Relaxed structures from a DFT study of Cl at the coincidence interface of Ir(111) with Al-terminated α-Al2O3(0001)

They can include metastable forms and reference structures, such as a clean host or a free molecule. Learned potentials proposed many of the starting structures, and made any amorphous part.

A slab (Al32ClIr72O48), relaxed in r2SCAN with the first 28 atoms held:
153
Lattice="8.1561 4.7089 0 -8.1561 4.7089 0 0 0 33.25" pbc="T T F"
O 1.308 0.858 13.185
O 0.092 3.149 13.185
O 2.684 3.057 13.185
O -2.77 3.213 13.185
O 5.386 3.213 13.185
O -1.394 5.411 13.185
O 6.762 5.411 13.185
O -3.986 5.504 13.185
O 4.17 5.504 13.185
O 1.308 5.567 13.185
O 2.684 7.766 13.185
O 0.092 7.858 13.185
Al -1.357 2.355 13.699
Al -5.436 4.709 13.699
Al 2.721 4.709 13.699
Al -1.357 7.064 13.699
Ir 1.307 0.819 15.738
Ir 2.719 3.075 15.738
Ir -2.771 3.173 15.738
Ir 0.058 3.17 15.738
Ir 5.385 3.173 15.738
Ir -1.359 5.43 15.738
Ir 6.797 5.43 15.738
Ir -4.02 5.525 15.738
Ir 1.307 5.528 15.738
Ir 4.136 5.525 15.738
Ir 2.719 7.784 15.738
Ir 0.058 7.879 15.738
Al 0.002 0 6.498
Al -4.076 2.355 6.497
Al 4.08 2.355 6.497
Al 0.002 4.709 6.497
O 2.613 1.554 6.673
O 0.042 1.671 6.673
O 1.43 3.84 6.673
O -1.465 3.908 6.673
O 6.691 3.908 6.673
O -4.037 4.026 6.673
O 4.12 4.026 6.673
O -2.649 6.194 6.673
O 5.508 6.194 6.673
O 2.613 6.262 6.673
O 0.042 6.38 6.673
O 1.429 8.549 6.673
Al -1.357 2.355 7.566
Al -5.435 4.709 7.566
Al 2.721 4.709 7.566
Al -1.357 7.064 7.566
Al 1.361 2.355 7.829
Al -2.717 4.709 7.829
Al 5.439 4.709 7.829
Al 1.361 7.064 7.829
O -1.354 0.889 8.834
O -2.629 3.085 8.834
O -0.089 3.091 8.834
O -5.432 3.243 8.834
O 2.724 3.243 8.834
O -6.707 5.439 8.834
O -4.167 5.445 8.834
O 1.449 5.44 8.834
O 3.989 5.445 8.834
O -1.354 5.598 8.834
O -2.629 7.794 8.834
O -0.089 7.8 8.834
Al 0.002 0 9.715
Al -4.076 2.355 9.715
Al 4.08 2.355 9.715
Al 0.002 4.709 9.715
Al -1.357 2.355 10.163
Al -5.435 4.709 10.163
Al 2.721 4.709 10.163
Al -1.357 7.064 10.163
O 0.007 1.463 11.034
O 2.812 1.628 11.034
O -4.072 3.817 11.034
O 4.085 3.817 11.034
O -1.266 3.982 11.034
O 1.266 3.974 11.034
O 6.89 3.982 11.034
O 0.007 6.171 11.034
O -2.812 6.329 11.034
O 2.812 6.337 11.034
O 5.344 6.329 11.034
O 1.266 8.683 11.034
Al 1.361 2.355 12.015
Al -2.717 4.709 12.015
Al 5.44 4.71 12.015
Al 1.361 7.064 12.015
Al 0.001 0.001 12.285
Al -4.076 2.355 12.284
Al 4.08 2.355 12.284
Al 0.002 4.709 12.284
Ir -4.077 2.355 17.948
Ir -1.358 2.356 17.917
Ir -8.154 4.709 17.949
Ir -5.436 4.708 17.915
Ir 0.002 4.71 17.948
Ir 2.719 4.708 17.915
Ir -4.077 7.063 17.948
Ir -1.358 7.063 17.916
Ir 1.361 2.356 17.956
Ir -2.718 4.711 17.955
Ir 5.438 4.709 17.956
Ir 1.361 7.063 17.955
Ir -2.716 1.57 20.136
Ir 0.001 1.57 20.136
Ir -6.798 3.928 20.134
Ir -4.074 3.923 20.138
Ir -1.357 3.92 20.134
Ir 1.359 3.924 20.137
Ir 4.083 3.927 20.134
Ir 6.799 3.926 20.137
Ir -5.438 6.277 20.138
Ir -2.716 6.283 20.137
Ir 0.001 6.283 20.138
Ir 2.725 6.278 20.138
Ir -1.356 0.786 22.369
Ir 1.364 0.789 22.378
Ir -5.438 3.142 22.364
Ir -2.72 3.141 22.378
Ir 0.006 3.141 22.378
Ir 2.725 3.142 22.364
Ir -4.075 5.496 22.373
Ir -1.356 5.491 22.364
Ir 1.362 5.495 22.373
Ir 4.079 5.497 22.378
Ir -2.716 7.847 22.378
Ir 0.002 7.846 22.378
Ir 0.001 0.004 24.576
Ir -4.055 2.346 24.619
Ir 1.344 2.346 24.619
Ir -1.355 2.353 24.573
Ir 4.078 2.357 24.571
Ir -5.435 4.707 24.569
Ir -2.713 4.712 24.573
Ir -0.001 4.712 24.573
Ir 2.721 4.708 24.567
Ir 5.442 4.712 24.579
Ir -1.355 7.088 24.616
Ir 1.365 7.066 24.573
Ir -6.76 3.907 26.741
Ir 4.046 3.906 26.741
Ir -1.356 3.963 26.741
Ir -2.763 1.598 26.777
Ir 0.051 1.599 26.776
Ir -4.077 3.945 26.753
Ir 1.363 3.944 26.753
Ir -5.419 6.271 26.753
Ir -2.731 6.271 26.753
Ir 0.018 6.27 26.753
Ir 2.705 6.27 26.753
Ir -1.357 8.579 26.776
Cl -1.359 0.787 28.661

A slab (Al32ClIr72O48), relaxed in r2SCAN with the first 28 atoms held:
153
Lattice="8.1561 4.7089 0 -8.1561 4.7089 0 0 0 33.25" pbc="T T F"
O 1.308 0.858 13.185
O 0.092 3.149 13.185
O 2.684 3.057 13.185
O -2.77 3.213 13.185
O 5.386 3.213 13.185
O -1.394 5.411 13.185
O 6.762 5.411 13.185
O -3.986 5.504 13.185
O 4.17 5.504 13.185
O 1.308 5.567 13.185
O 2.684 7.766 13.185
O 0.092 7.858 13.185
Al -1.357 2.355 13.699
Al -5.436 4.709 13.699
Al 2.721 4.709 13.699
Al -1.357 7.064 13.699
Ir 1.307 0.819 15.738
Ir 2.719 3.075 15.738
Ir -2.771 3.173 15.738
Ir 0.058 3.17 15.738
Ir 5.385 3.173 15.738
Ir -1.359 5.43 15.738
Ir 6.797 5.43 15.738
Ir -4.02 5.525 15.738
Ir 1.307 5.528 15.738
Ir 4.136 5.525 15.738
Ir 2.719 7.784 15.738
Ir 0.058 7.879 15.738
Al 0.002 0 6.498
Al -4.076 2.355 6.498
Al 4.08 2.355 6.498
Al 0.002 4.709 6.498
O 2.613 1.553 6.673
O 0.041 1.671 6.673
O 1.429 3.84 6.673
O -1.465 3.908 6.673
O 6.691 3.908 6.673
O -4.037 4.026 6.673
O 4.12 4.026 6.673
O -2.649 6.194 6.673
O 5.508 6.194 6.673
O 2.613 6.262 6.673
O 0.041 6.38 6.673
O 1.43 8.549 6.673
Al -1.357 2.355 7.566
Al -5.435 4.709 7.566
Al 2.721 4.709 7.566
Al -1.357 7.064 7.566
Al 1.361 2.355 7.829
Al -2.717 4.709 7.829
Al 5.439 4.709 7.829
Al 1.361 7.064 7.829
O -1.354 0.888 8.834
O -2.629 3.085 8.834
O -0.089 3.091 8.834
O -5.432 3.243 8.834
O 2.724 3.243 8.834
O -6.707 5.439 8.834
O -4.167 5.445 8.834
O 1.449 5.439 8.834
O 3.989 5.445 8.834
O -1.354 5.598 8.834
O -2.629 7.794 8.834
O -0.089 7.8 8.834
Al 0.002 0 9.715
Al -4.076 2.355 9.715
Al 4.08 2.355 9.715
Al 0.002 4.709 9.715
Al -1.357 2.355 10.164
Al -5.435 4.709 10.164
Al 2.721 4.709 10.164
Al -1.357 7.064 10.164
O 0.007 1.462 11.034
O 2.812 1.628 11.034
O -4.071 3.817 11.034
O 4.085 3.817 11.034
O -1.267 3.982 11.034
O 1.266 3.974 11.034
O 6.889 3.982 11.034
O 0.007 6.171 11.034
O -2.812 6.329 11.034
O 2.812 6.337 11.034
O 5.344 6.329 11.034
O 1.266 8.683 11.034
Al 1.361 2.355 12.015
Al -2.717 4.709 12.015
Al 5.439 4.71 12.015
Al 1.361 7.064 12.015
Al 0.002 0 12.285
Al -4.076 2.355 12.284
Al 4.08 2.355 12.284
Al 0.002 4.709 12.284
Ir -4.076 2.354 17.944
Ir -1.358 2.355 17.918
Ir -8.155 4.709 17.94
Ir -5.436 4.707 17.918
Ir 0.001 4.709 17.944
Ir 2.719 4.709 17.917
Ir -4.077 7.063 17.945
Ir -1.36 7.063 17.918
Ir 1.36 2.356 17.958
Ir -2.718 4.709 17.957
Ir 5.437 4.708 17.958
Ir 1.361 7.063 17.958
Ir -2.715 1.569 20.136
Ir 0.001 1.567 20.137
Ir -6.798 3.926 20.136
Ir -4.079 3.923 20.136
Ir -1.354 3.923 20.136
Ir 1.359 3.925 20.135
Ir 4.08 3.923 20.136
Ir -5.437 6.277 20.136
Ir -2.717 6.282 20.135
Ir 0.001 6.282 20.136
Ir 2.722 6.28 20.135
Ir -1.354 8.634 20.137
Ir -1.361 0.788 22.374
Ir 1.366 0.788 22.374
Ir -5.432 3.138 22.378
Ir -2.716 3.143 22.37
Ir 0.003 3.143 22.379
Ir 2.721 3.142 22.371
Ir 5.437 3.139 22.378
Ir -4.073 5.493 22.371
Ir -1.359 5.493 22.371
Ir 1.364 5.493 22.37
Ir 4.078 5.493 22.371
Ir 0.002 7.843 22.374
Ir -4.074 2.354 24.571
Ir -1.347 2.351 24.592
Ir 1.352 2.35 24.596
Ir 4.079 2.354 24.57
Ir -8.154 4.709 24.553
Ir -5.444 4.704 24.592
Ir -2.717 4.709 24.576
Ir 0.003 4.712 24.572
Ir 2.72 4.71 24.571
Ir 5.449 4.704 24.598
Ir -1.357 7.074 24.592
Ir 1.363 7.076 24.597
Ir -2.745 1.588 26.74
Ir -4.064 3.924 26.749
Ir -1.365 3.935 26.75
Ir 1.368 3.937 26.749
Ir 4.064 3.924 26.749
Ir 0.001 6.244 26.74
Ir -5.406 6.295 26.739
Ir -2.723 6.268 26.749
Ir 2.728 6.266 26.749
Ir 0.001 1.588 26.78
Ir -6.779 3.915 26.781
Ir 6.781 3.915 26.78
Cl -8.15 4.709 28.722

A slab (Al32ClIr72O48), relaxed in r2SCAN with the first 28 atoms held:
153
Lattice="8.1561 4.7089 0 -8.1561 4.7089 0 0 0 33.25" pbc="T T F"
O 1.308 0.858 13.185
O 0.092 3.149 13.185
O 2.684 3.057 13.185
O -2.77 3.213 13.185
O 5.386 3.213 13.185
O -1.394 5.411 13.185
O 6.762 5.411 13.185
O -3.986 5.504 13.185
O 4.17 5.504 13.185
O 1.308 5.567 13.185
O 2.684 7.766 13.185
O 0.092 7.858 13.185
Al -1.357 2.355 13.699
Al -5.436 4.709 13.699
Al 2.721 4.709 13.699
Al -1.357 7.064 13.699
Ir 1.307 0.819 15.738
Ir 2.719 3.075 15.738
Ir -2.771 3.173 15.738
Ir 0.058 3.17 15.738
Ir 5.385 3.173 15.738
Ir -1.359 5.43 15.738
Ir 6.797 5.43 15.738
Ir -4.02 5.525 15.738
Ir 1.307 5.528 15.738
Ir 4.136 5.525 15.738
Ir 2.719 7.784 15.738
Ir 0.058 7.879 15.738
Al 0.002 0 6.497
Al -4.076 2.355 6.497
Al 4.08 2.355 6.497
Al 0.002 4.709 6.497
O 2.613 1.553 6.672
O 0.041 1.671 6.672
O 1.429 3.84 6.672
O -1.465 3.908 6.672
O 6.691 3.908 6.672
O -4.037 4.026 6.672
O 4.119 4.026 6.672
O -2.649 6.194 6.672
O 5.507 6.194 6.672
O 2.613 6.262 6.672
O 0.041 6.38 6.672
O 1.429 8.549 6.672
Al -1.357 2.355 7.565
Al -5.435 4.709 7.565
Al 2.721 4.709 7.565
Al -1.357 7.064 7.565
Al 1.361 2.355 7.828
Al -2.717 4.709 7.828
Al 5.439 4.709 7.828
Al 1.361 7.064 7.828
O -1.354 0.888 8.833
O -2.629 3.085 8.833
O -0.089 3.091 8.833
O -5.432 3.243 8.833
O 2.724 3.243 8.833
O -6.707 5.439 8.833
O -4.167 5.445 8.833
O 1.449 5.44 8.833
O 3.989 5.445 8.833
O -1.354 5.597 8.833
O -2.629 7.794 8.833
O -0.089 7.8 8.833
Al 0.002 0 9.714
Al -4.076 2.355 9.714
Al 4.08 2.355 9.714
Al 0.002 4.709 9.714
Al -1.357 2.355 10.163
Al -5.435 4.709 10.163
Al 2.721 4.709 10.163
Al -1.357 7.064 10.163
O 0.007 1.462 11.033
O 2.811 1.628 11.033
O -4.072 3.817 11.033
O 4.085 3.817 11.033
O -1.267 3.982 11.033
O 1.266 3.974 11.033
O 6.889 3.982 11.033
O 0.007 6.171 11.033
O -2.812 6.329 11.033
O 2.812 6.337 11.033
O 5.344 6.329 11.033
O 1.266 8.683 11.033
Al 1.361 2.355 12.015
Al -2.717 4.709 12.015
Al 5.439 4.709 12.015
Al 1.361 7.064 12.015
Al 0.002 0 12.284
Al -4.076 2.355 12.284
Al 4.08 2.355 12.284
Al 0.002 4.709 12.284
Ir 0.001 0.001 17.944
Ir -4.076 2.354 17.949
Ir -1.358 2.354 17.912
Ir -5.434 4.707 17.917
Ir 0.001 4.711 17.95
Ir 2.719 4.709 17.917
Ir -4.077 7.063 17.949
Ir -1.359 7.064 17.917
Ir 1.359 2.354 17.952
Ir -2.717 4.709 17.957
Ir 5.436 4.708 17.958
Ir 1.361 7.064 17.957
Ir -2.713 1.571 20.136
Ir 0.002 1.57 20.138
Ir 2.718 1.57 20.136
Ir -6.796 3.928 20.135
Ir -4.076 3.925 20.138
Ir -1.355 3.921 20.136
Ir 1.36 3.922 20.135
Ir 4.079 3.925 20.137
Ir 6.802 3.927 20.136
Ir -2.716 6.279 20.135
Ir 0.002 6.28 20.137
Ir 2.722 6.279 20.136
Ir -1.356 0.785 22.376
Ir 1.361 0.785 22.376
Ir -5.434 3.138 22.375
Ir -2.718 3.141 22.369
Ir 0.003 3.14 22.376
Ir 2.723 3.141 22.368
Ir -4.073 5.495 22.376
Ir -1.358 5.495 22.375
Ir 1.363 5.496 22.375
Ir 4.08 5.495 22.376
Ir -2.716 7.848 22.375
Ir 0.003 7.847 22.368
Ir 0.004 0.015 24.606
Ir -1.345 2.35 24.6
Ir 1.351 2.349 24.605
Ir -4.071 2.358 24.577
Ir 4.077 2.358 24.576
Ir -5.439 4.714 24.572
Ir -2.715 4.706 24.579
Ir 0.003 4.704 24.576
Ir 2.721 4.706 24.572
Ir 5.446 4.713 24.577
Ir -1.352 7.067 24.572
Ir 1.359 7.067 24.578
Ir -1.37 3.951 26.743
Ir 1.377 3.95 26.742
Ir -5.407 6.278 26.743
Ir 5.412 6.278 26.743
Ir -1.371 8.611 26.743
Ir 1.378 8.611 26.743
Ir 0.004 1.571 26.823
Ir -4.076 3.926 26.751
Ir 4.08 3.925 26.751
Ir -2.715 6.281 26.752
Ir 0.002 6.28 26.75
Ir 2.721 6.28 26.752
Cl -0.023 1.61 29.126

A slab (Al32ClIr71O48), relaxed in r2SCAN with the first 28 atoms held:
152
Lattice="8.1561 4.7089 0 -8.1561 4.7089 0 0 0 33.25" pbc="T T F"
O 1.308 0.858 13.185
O 0.092 3.149 13.185
O 2.684 3.057 13.185
O -2.77 3.213 13.185
O 5.386 3.213 13.185
O -1.394 5.411 13.185
O 6.762 5.411 13.185
O -3.986 5.504 13.185
O 4.17 5.504 13.185
O 1.308 5.567 13.185
O 2.684 7.766 13.185
O 0.092 7.858 13.185
Al -1.357 2.355 13.699
Al -5.436 4.709 13.699
Al 2.721 4.709 13.699
Al -1.357 7.064 13.699
Ir 1.307 0.819 15.738
Ir 2.719 3.075 15.738
Ir -2.771 3.173 15.738
Ir 0.058 3.17 15.738
Ir 5.385 3.173 15.738
Ir -1.359 5.43 15.738
Ir 6.797 5.43 15.738
Ir -4.02 5.525 15.738
Ir 1.307 5.528 15.738
Ir 4.136 5.525 15.738
Ir 2.719 7.784 15.738
Ir 0.058 7.879 15.738
Al 0.002 0 6.497
Al -4.076 2.355 6.497
Al 0.002 4.709 6.497
Al -4.076 7.064 6.497
O 2.613 1.553 6.673
O 0.041 1.671 6.673
O 1.429 3.84 6.673
O -1.465 3.908 6.673
O 6.691 3.908 6.673
O -4.037 4.026 6.673
O 4.119 4.026 6.673
O -2.649 6.194 6.673
O 5.508 6.194 6.673
O 2.613 6.262 6.673
O 0.041 6.38 6.673
O 1.43 8.549 6.673
Al -1.357 2.355 7.565
Al -5.435 4.709 7.565
Al 2.721 4.709 7.565
Al -1.357 7.064 7.565
Al 1.361 2.355 7.829
Al -2.717 4.709 7.829
Al 5.439 4.709 7.829
Al 1.361 7.064 7.829
O -1.354 0.888 8.834
O -2.629 3.085 8.834
O -0.089 3.091 8.834
O -5.432 3.243 8.834
O 2.724 3.243 8.834
O -6.707 5.439 8.834
O -4.167 5.445 8.834
O 1.449 5.439 8.834
O 3.989 5.445 8.834
O -1.354 5.597 8.834
O -2.629 7.794 8.834
O -0.089 7.8 8.834
Al 0.002 0 9.714
Al -4.076 2.355 9.714
Al 0.002 4.709 9.714
Al -4.076 7.064 9.714
Al -1.357 2.355 10.163
Al -5.435 4.709 10.163
Al 2.721 4.709 10.163
Al -1.357 7.064 10.163
O 0.006 1.463 11.033
O 2.812 1.628 11.034
O -4.072 3.817 11.034
O 4.085 3.817 11.034
O -1.267 3.982 11.034
O 1.266 3.974 11.034
O 6.89 3.982 11.034
O 0.007 6.171 11.034
O -2.812 6.329 11.034
O 2.812 6.337 11.034
O 5.344 6.329 11.034
O 1.266 8.683 11.033
Al 1.361 2.354 12.015
Al -2.717 4.71 12.015
Al 5.439 4.709 12.015
Al 1.361 7.064 12.015
Al 0.002 0 12.284
Al -4.076 2.355 12.284
Al 4.08 2.355 12.284
Al 0.002 4.709 12.284
Ir -1.359 2.353 17.916
Ir -5.436 4.709 17.916
Ir -0.001 4.708 17.944
Ir 2.72 4.712 17.918
Ir -4.079 7.061 17.944
Ir -1.361 7.064 17.918
Ir 4.078 7.062 17.944
Ir -0.003 9.415 17.947
Ir 1.362 2.354 17.956
Ir -2.713 4.707 17.959
Ir 5.439 4.707 17.958
Ir 1.36 7.064 17.956
Ir -2.715 1.569 20.132
Ir 0.001 1.567 20.134
Ir -6.797 3.926 20.133
Ir -4.08 3.925 20.13
Ir -1.349 3.917 20.143
Ir 1.361 3.922 20.129
Ir 4.076 3.922 20.134
Ir -5.437 6.277 20.14
Ir -2.72 6.279 20.134
Ir 0.001 6.281 20.132
Ir 2.72 6.287 20.144
Ir -1.36 8.631 20.149
Ir -1.354 0.793 22.384
Ir 1.366 0.788 22.369
Ir -2.731 3.144 22.355
Ir -0.005 3.139 22.37
Ir 2.721 3.135 22.377
Ir 5.439 3.139 22.367
Ir -4.079 5.496 22.377
Ir -1.359 5.498 22.373
Ir 1.358 5.479 22.355
Ir 4.084 5.49 22.374
Ir 0.011 7.847 22.384
Ir 2.717 7.843 22.371
Ir 1.391 2.34 24.617
Ir -4.078 2.354 24.554
Ir -1.332 2.358 24.599
Ir -8.128 4.724 24.588
Ir -5.434 4.74 24.61
Ir -2.73 4.716 24.58
Ir 0.001 4.707 24.554
Ir 2.72 4.693 24.574
Ir 5.453 4.707 24.566
Ir -4.104 7.047 24.619
Ir -1.351 7.076 24.561
Ir 1.377 7.083 24.604
Ir -4.036 3.895 26.712
Ir -1.348 3.947 26.745
Ir 4.088 3.944 26.717
Ir 1.357 3.974 26.712
Ir -2.695 6.277 26.717
Ir -0.006 6.271 26.746
Ir 2.745 6.276 26.745
Ir 5.429 6.276 26.746
Ir -1.401 8.608 26.733
Ir -0.02 1.603 26.765
Ir 1.38 8.6 26.764
Cl -6.962 5.397 28.6
